Relaxed structures: β-Al0.25Ga1.75O3/β-AlGaO3 on β-Al0.5Ga1.5O3(−201)

Each layer is strained to the substrate's lattice, and an alloy is one ordered cell. In a superlattice, the layers' middles were held while the interfaces relaxed.

A superlattice of the two layers (Al15Ga33O72), relaxed in r2SCAN:
120
Lattice="14.5983 0 0 0 3.007 0 5.871 0 27.7942" pbc="T T T"
Al 4.974 0 0.04
Al 9.59 0 0.026
Al 2.351 1.504 0.008
Ga 12.268 1.504 0.053
O 3.296 0 0.992
O 5.628 1.504 0.996
O 10.51 1.504 1.032
O 12.953 0 1.062
O 8.163 0 1.224
O 0.922 1.504 1.213
Ga 14.634 0 1.802
Ga 7.28 1.504 1.812
Ga 3.436 0 2.855
Ga 10.663 1.504 2.895
O 9.804 0 3.496
O 2.578 1.504 3.45
O 5.095 0 3.632
O 14.738 0 3.666
O 7.482 1.504 3.678
O 12.329 1.504 3.657
Al 8.393 0 4.694
Ga 12.986 0 4.679
Ga 1.097 1.504 4.706
Ga 5.742 1.504 4.665
O 1.756 0 5.724
O 6.733 0 5.682
O 9.027 1.504 5.66
O 13.954 1.504 5.718
O 11.522 0 5.936
O 4.275 1.504 5.919
Ga 3.405 0 6.509
Ga 10.647 1.504 6.517
Ga 6.844 0 7.542
Ga 14.072 1.504 7.581
O 5.98 1.504 8.133
O 13.21 0 8.18
O 8.504 0 8.318
O 15.739 1.504 8.342
O 3.54 0 8.365
O 10.884 1.504 8.376
Al 11.793 0 9.382
Ga 16.39 0 9.373
Ga 4.502 1.504 9.39
Ga 9.148 1.504 9.359
O 12.427 1.504 10.342
O 5.159 0 10.411
O 10.13 0 10.377
O 2.761 1.504 10.401
O 14.927 0 10.62
O 7.675 1.504 10.595
Ga 6.811 0 11.188
Ga 14.048 1.504 11.187
Ga 10.208 0 12.242
Ga 2.89 1.504 12.259
O 9.331 1.504 12.833
O 16.622 0 12.855
O 6.992 0 13.042
O 11.882 0 12.992
O 4.572 1.504 12.999
O 14.278 1.504 13.045
Ga 5.237 0 14.022
Al 15.191 0 14.043
Al 7.903 1.504 14.04
Ga 12.54 1.504 14.026
O 8.549 0 14.991
O 13.536 0 15.038
O 6.244 1.504 15.032
O 15.837 1.504 15
O 3.762 0 15.259
O 11.06 1.504 15.254
Ga 10.176 0 15.819
Ga 17.47 1.504 15.818
Ga 13.641 0 16.903
Ga 6.341 1.504 16.899
O 5.439 0 17.464
O 12.736 1.504 17.464
O 10.342 0 17.679
O 15.307 0 17.679
O 8.008 1.504 17.676
O 17.641 1.504 17.679
Al 8.669 0 18.633
Al 15.969 1.504 18.634
Al 3.996 0 18.654
Al 11.296 1.504 18.654
O 11.961 0 19.601
O 16.919 0 19.612
O 4.662 1.504 19.601
O 9.62 1.504 19.612
O 7.227 0 19.812
O 14.527 1.504 19.812
Ga 13.627 0 20.378
Ga 6.327 1.504 20.378
Ga 17.055 0 21.48
Ga 9.756 1.504 21.48
O 8.856 0 22.045
O 16.155 1.504 22.045
O 13.763 0 22.246
O 6.464 1.504 22.246
O 18.721 0 22.257
O 11.421 1.504 22.257
Al 7.418 0 23.231
Al 12.087 0 23.204
Al 14.715 1.504 23.235
Al 19.386 1.504 23.204
O 5.746 0 24.183
O 15.381 0 24.18
O 8.083 1.504 24.185
O 13.037 1.504 24.193
O 10.644 0 24.393
O 17.948 1.504 24.4
Ga 17.043 0 24.965
Ga 9.749 1.504 24.972
Ga 5.919 0 26.046
Ga 13.16 1.504 26.066
O 12.264 0 26.633
O 19.629 1.504 26.61
O 17.13 0 26.834
O 9.893 1.504 26.841
O 7.566 0 26.853
O 14.807 1.504 26.867
